Relaxed surfaces of RbPaO3 (Pm-3m)

Miller indices refer to the conventional cell with roughly a = 4.4 Å. A slab's termination, or an adsorbate's site, needn't be the most stable one. Unless it was free, the lattice is the bulk crystal's, which may come from another functional.

A (310) slab (48 O, 16 Pa and 16 Rb atoms), relaxed in r2SCAN:
80
Lattice="8.7634 0 0 0 13.8562 0 0 0 26.985" pbc="T T F"
O 2.191 0.346 7.96
O 2.191 7.418 8.262
O 4.568 12.496 8.487
O 8.577 12.496 8.487
Pa 2.191 12.443 8.62
Rb 0.16 5.379 8.658
Rb 4.222 5.379 8.658
Pa 6.573 12.37 8.695
O 2.191 10.545 9.223
O 6.573 10.416 9.313
O 6.573 3.387 9.489
O 2.191 3.658 9.549
Rb 0.155 1.58 9.814
Rb 4.227 1.58 9.814
Pa 2.191 8.282 9.986
O 4.511 8.292 10.034
O 8.634 8.292 10.034
Pa 6.573 8.314 10.121
O 6.573 6.244 10.368
O 6.573 13.23 10.556
O 2.191 13.085 10.674
O 2.191 6.327 10.908
Pa 6.573 4.13 11.337
O 4.392 4.168 11.426
O 8.753 4.168 11.426
Rb 0.029 11.061 11.44
Rb 4.353 11.061 11.44
Pa 2.191 4.183 11.477
O 2.191 9.103 12.004
O 2.191 1.96 12.078
O 6.573 8.989 12.142
O 6.573 1.994 12.22
Pa 6.573 0.013 12.812
Rb 0.026 6.904 12.835
Rb 4.356 6.904 12.835
Pa 2.191 13.84 12.754
O 4.392 13.807 12.779
O 8.753 13.807 12.779
O 6.573 4.953 13.366
O 6.573 11.783 13.429
O 2.191 4.746 13.619
O 2.191 11.773 13.556
Rb 4.408 2.795 14.15
Rb 8.737 2.795 14.15
O 0.01 9.748 14.206
Pa 2.191 9.686 14.173
O 4.372 9.748 14.206
Pa 6.573 9.715 14.231
O 2.191 0.71 14.843
O 2.191 7.705 14.765
O 6.573 7.74 14.907
O 6.573 0.596 14.981
Pa 6.573 5.517 15.508
Rb 4.411 12.495 15.545
Rb 8.734 12.495 15.545
O 0.01 5.531 15.559
O 4.372 5.531 15.559
Pa 2.191 5.569 15.648
O 6.573 3.372 16.077
O 6.573 10.471 16.311
O 2.191 10.325 16.429
O 2.191 3.455 16.617
Pa 2.191 1.385 16.864
O 0.129 1.408 16.951
O 4.252 1.408 16.951
Pa 6.573 1.417 16.999
Rb 4.537 8.119 17.171
Rb 8.608 8.119 17.171
O 6.573 6.042 17.436
O 2.191 6.313 17.496
O 2.191 13.14 17.672
O 6.573 13.011 17.762
Rb 4.541 4.32 18.327
Rb 8.604 4.32 18.327
Pa 2.191 11.185 18.29
Pa 6.573 11.112 18.365
O 0.186 11.059 18.498
O 4.196 11.059 18.498
O 6.573 2.282 18.723
O 6.573 9.353 19.025

A (100) slab (48 O, 16 Pa and 16 Rb atoms), relaxed in r2SCAN:
80
Lattice="6.1967 0 0 0 12.3934 0 0 0 33.4269" pbc="T T F"
Rb 0 0.15 7.93
Rb 3.098 2.948 7.93
O 3.098 0.146 8.125
O 0 2.952 8.125
Pa 0 3.117 10.078
O 1.666 4.738 10.051
O 4.531 4.738 10.051
O 1.432 10.754 10.051
O 4.764 10.754 10.051
Pa 3.098 12.374 10.078
O 1.549 1.549 10.203
O 4.648 1.549 10.203
Pa 3.098 6.226 10.218
O 1.549 7.746 10.175
O 4.648 7.746 10.175
Pa 0 9.266 10.218
Rb 0 0.027 12.28
Rb 3.098 3.071 12.28
O 0 3.199 12.31
Rb 0 6.18 12.344
Rb 3.098 9.312 12.344
O 3.098 12.293 12.31
O 3.098 6.219 12.353
O 0 9.272 12.353
O 1.549 1.549 14.464
O 4.648 1.549 14.464
Pa 0 3.103 14.482
O 1.555 4.662 14.536
O 4.642 4.662 14.536
O 1.549 7.746 14.548
O 4.648 7.746 14.548
O 1.544 10.83 14.536
O 4.653 10.83 14.536
Pa 3.098 12.389 14.482
Pa 3.098 6.198 14.564
Pa 0 9.294 14.564
Rb 0 0.002 16.687
O 3.098 0.015 16.674
O 0 3.083 16.674
Rb 3.098 3.097 16.687
Rb 0 6.198 16.74
Rb 3.098 9.293 16.74
O 3.098 6.212 16.753
O 0 9.28 16.753
Pa 3.098 0.001 18.863
O 1.549 1.549 18.878
O 4.648 1.549 18.878
Pa 0 3.097 18.863
O 1.544 4.633 18.891
O 4.653 4.633 18.891
Pa 3.098 6.192 18.945
Pa 0 9.3 18.945
O 1.555 10.859 18.891
O 4.642 10.859 18.891
O 1.549 7.746 18.963
O 4.648 7.746 18.963
O 3.098 0.023 21.074
O 0 3.076 21.074
Rb 3.098 3.115 21.083
O 3.098 6.096 21.116
Rb 0 6.224 21.147
Rb 3.098 9.268 21.147
O 0 9.395 21.116
Rb 0 12.377 21.083
Pa 3.098 0.029 23.208
Pa 0 3.069 23.208
O 1.549 7.746 23.224
O 4.648 7.746 23.224
O 1.549 1.549 23.252
O 4.648 1.549 23.252
Pa 3.098 6.178 23.349
Pa 0 9.314 23.349
O 1.432 4.557 23.375
O 4.764 4.557 23.375
O 1.666 10.935 23.375
O 4.531 10.935 23.375
O 3.098 6.343 25.301
O 0 9.149 25.301
Rb 0 6.347 25.497
Rb 3.098 9.145 25.497
